Relaxed structures: ZnS0.125Te0.875/MgS on ZnSe0.746Te0.254(110)

Each layer is strained to the substrate's lattice, and an alloy is one quasirandom cell.

Bulk ZnS0.125Te0.875, strained in its (110) plane (2 S, 14 Te and 16 Zn atoms), relaxed in r2SCAN+rVV10:
32
Lattice="8.1445 0 0 0 11.518 0 0 0 8.7623" pbc="T T T"
Zn 4.048 0.095 1.098
Te 2.014 4.186 1.111
Te 6.132 4.234 1.128
Zn 4.049 5.749 1.101
Zn 0.026 5.788 1.096
Te 1.999 10.086 1.124
Te 6.137 10.097 1.118
Zn 0.02 0.219 1.289
S 0.041 1.472 3.318
Te 4.053 1.456 3.314
Zn 6.269 2.797 3.303
Te 0.018 7.115 3.312
Te 4.053 7.097 3.312
Zn 2.045 8.674 3.285
Zn 6.1 8.653 3.298
Zn 1.903 2.916 3.451
Zn 0.002 0.193 5.293
S 2 4.243 5.441
Zn 4.081 0.045 5.477
Te 6.124 4.248 5.457
Zn 3.904 5.618 5.459
Zn 0.147 5.663 5.473
Te 2.002 10.084 5.45
Te 6.152 10.078 5.454
Zn 2.002 3.05 7.478
Te 0.037 1.395 7.647
Te 4.033 1.456 7.641
Te 0.023 7.111 7.64
Te 4.046 7.12 7.636
Zn 6.135 2.912 7.668
Zn 2.012 8.725 7.669
Zn 6.128 8.68 7.655

Bulk MgS, strained in its (110) plane (MgS), relaxed in r2SCAN+rVV10:
{"group": "Imm2", "cell": {"a": 3.927, "b": 4.072, "c": 5.759}, "sites": [["Mg", "2b", 0, 0.5, 0.2527], ["S", "2a", 0, 0, 0.4973]]}

A superlattice of the two layers (32 Mg, 36 S, 28 Te and 32 Zn atoms), relaxed in r2SCAN:
128
Lattice="8.1445 0 0 0 11.518 0 0 0 33.2328" pbc="T T T"
Zn 4.059 0.211 1.01
Zn 0.004 5.915 0.968
Zn 4.061 5.857 1.019
Te 6.132 4.309 1.096
Te 1.996 10.194 1.108
Te 2.003 4.3 1.165
Te 6.137 10.2 1.171
Zn 0.007 0.34 1.25
Te 0.019 7.211 3.244
S 0.037 1.597 3.295
Te 4.041 1.567 3.264
Zn 6.255 2.92 3.313
Te 4.044 7.194 3.265
Zn 6.094 8.745 3.334
Zn 2.042 8.798 3.282
Zn 1.899 3.049 3.49
Zn 8.143 0.307 5.271
Zn 4.08 0.16 5.439
Zn 3.905 5.74 5.44
Zn 0.145 5.79 5.44
S 1.999 4.369 5.463
Te 6.123 4.37 5.464
Te 1.999 10.197 5.452
Te 6.151 10.19 5.468
Zn 2 3.151 7.486
Te 0.031 1.506 7.635
Te 4.039 1.569 7.618
Te 0.024 7.232 7.622
Te 4.045 7.245 7.62
Zn 6.137 3.034 7.68
Zn 2.012 8.849 7.685
Zn 6.129 8.801 7.672
Zn 4.047 0.215 9.843
Zn 0.025 5.91 9.844
Zn 4.046 5.865 9.84
Te 2.012 4.304 9.878
Te 6.131 4.355 9.906
Te 1.999 10.205 9.91
Te 6.134 10.216 9.9
Zn 0.017 0.336 10.046
Te 4.05 7.223 12.048
S 0.036 1.606 12.06
Te 4.045 1.575 12.069
Zn 6.255 2.921 12.094
Te 0.02 7.245 12.064
Zn 2.048 8.811 12.097
Zn 6.096 8.778 12.093
Zn 1.903 3.044 12.227
Zn 0 0.335 14.027
Zn 4.082 0.192 14.245
S 2 4.369 14.233
Zn 3.906 5.742 14.179
Zn 0.144 5.8 14.221
Te 6.122 4.366 14.268
Te 2 10.216 14.275
Te 6.153 10.208 14.254
Te 0.032 1.555 16.35
Zn 2.023 3.211 16.317
Te 4.04 1.576 16.435
Te 0.031 7.211 16.416
Te 4.047 7.224 16.354
Zn 2.028 8.845 16.518
Zn 6.124 8.786 16.463
Zn 6.122 3.09 16.551
S 2.04 4.257 18.464
S 2.039 10.012 18.542
S 6.11 9.999 18.485
Mg 0.004 11.368 18.545
S 6.109 4.267 18.57
Mg 0.011 5.594 18.631
Mg 4.066 5.613 18.593
Mg 4.074 11.365 18.587
Mg 2.041 2.734 20.406
Mg 6.112 8.504 20.447
S 0.003 1.341 20.486
S 4.075 1.343 20.515
Mg 6.11 2.726 20.475
S 0.001 7.117 20.532
S 4.077 7.116 20.516
Mg 2.039 8.494 20.473
S 2.038 4.208 22.394
S 6.112 4.215 22.435
S 2.038 9.979 22.433
S 6.112 9.98 22.419
Mg 0.004 5.615 22.466
Mg 4.074 5.616 22.457
Mg 0.005 11.383 22.45
Mg 4.074 11.377 22.462
S 0.003 1.337 24.415
S 4.074 1.341 24.412
Mg 2.038 2.743 24.372
Mg 6.111 2.738 24.391
S 0.003 7.098 24.415
S 4.074 7.097 24.414
Mg 2.038 8.5 24.391
Mg 6.112 8.502 24.384
S 2.038 4.213 26.341
S 6.111 4.216 26.346
S 2.037 9.979 26.348
S 6.111 9.977 26.348
Mg 0.002 5.616 26.368
Mg 4.074 5.618 26.374
Mg 0.003 11.383 26.385
Mg 4.074 11.378 26.366
S 4.073 1.333 28.326
Mg 2.037 2.736 28.303
Mg 6.111 2.731 28.293
S 0.002 7.092 28.326
S 4.073 7.092 28.34
Mg 2.036 8.492 28.295
Mg 6.111 8.494 28.303
S 0.002 1.326 28.367
S 6.107 4.226 30.23
S 2.036 9.974 30.244
S 2.037 4.223 30.257
Mg 4.073 5.615 30.312
Mg 8.143 5.605 30.286
S 6.109 9.974 30.258
Mg 0.001 11.362 30.349
Mg 4.071 11.355 30.281
Mg 6.116 2.69 32.125
S 4.071 1.359 32.199
Mg 2.024 2.693 32.165
S 8.14 7.131 32.21
Mg 2.032 8.479 32.173
Mg 6.109 8.497 32.205
S 8.141 1.347 32.306
S 4.073 7.119 32.266
